Relaxed point defects in BeB5Ta3 (R32)

Each is one defect in a periodic cell, named by the atoms that it adds and removes. Nearby atoms may have rearranged, and its site needn't be the most stable one. Unless it was free, the lattice is the bulk crystal's, which may come from another functional.

One interstitial H atom (B40Be8HTa24), relaxed in r2SCAN with the lattice free:
73
Lattice="-5.4589 3.1517 6.5341 -5.4589 -3.1517 -6.5341 0 -6.3034 6.5341" pbc="T T T"
Be -5.458 -3.152 -6.533
B -5.463 -3.155 -3.282
H -2.729 -1.577 -1.854
Ta -4.553 -4.72 -1.635
Ta -7.274 -3.151 -1.633
Ta -4.586 -1.583 -1.639
B -6.39 -7.833 0.001
B -5.457 -6.3 -0.01
B -6.319 -4.726 -0.002
Be -2.729 -4.729 0.001
B -5.462 -3.151 0.011
B -3.665 -3.106 0.002
B -8.192 -1.578 -0.01
B -6.398 -1.619 0.001
B -0.937 -1.623 0.002
B -9.048 -0.001 -0.002
Be -5.459 0 0.001
B -3.585 -0.001 0.002
B -2.729 -1.577 0.085
Ta -4.559 -7.873 1.633
Ta -7.273 -6.302 1.632
Ta -4.555 -4.732 1.631
Ta -7.282 -3.149 1.632
Ta -1.819 -3.15 1.641
Ta -10.001 -1.58 1.631
Ta -4.546 -1.578 1.641
Ta -7.279 -0.013 1.633
Ta -1.821 -0.002 1.641
B -3.675 -6.242 3.235
B -9.133 -0.063 3.235
B -6.322 -7.877 3.263
B -9.12 -6.259 3.266
B -5.463 -6.298 3.272
B -6.396 -4.77 3.266
B -8.188 -4.728 3.258
B -2.728 -4.723 3.252
Be -10.915 -3.152 3.268
B -9.047 -3.156 3.266
Be -5.459 -3.155 3.268
B -3.588 -3.15 3.269
B -8.191 -1.584 3.272
B -2.729 -1.577 3.281
B -6.393 -1.538 3.263
B -0.936 -1.534 3.269
B -5.454 -0.004 3.252
B -3.662 -0.045 3.269
Be -2.73 1.577 3.268
Ta -7.283 -6.297 4.9
Ta -1.805 -6.268 4.895
Ta -9.999 -4.728 4.9
Ta -4.539 -4.729 4.899
Ta -7.281 -3.16 4.9
Ta -1.82 -3.157 4.901
Ta -4.552 -1.574 4.901
Ta -7.254 -0.03 4.895
Ta -4.554 1.567 4.899
B -8.188 -4.728 6.544
B -6.393 -4.686 6.532
B -2.725 -4.725 6.545
B -9.122 -3.195 6.532
B -5.455 -3.155 6.524
B -3.661 -3.196 6.532
B -6.316 -1.581 6.535
Be -2.729 -1.577 6.533
B -5.457 -0.005 6.545
B -3.665 0.041 6.532
Ta -4.548 -4.721 8.165
Ta -7.267 -3.147 8.167
Ta -4.55 -1.582 8.166
Be -8.188 -4.728 9.755
B -6.296 -4.728 9.769
B -5.45 -3.151 9.806
B -6.389 -1.618 9.797
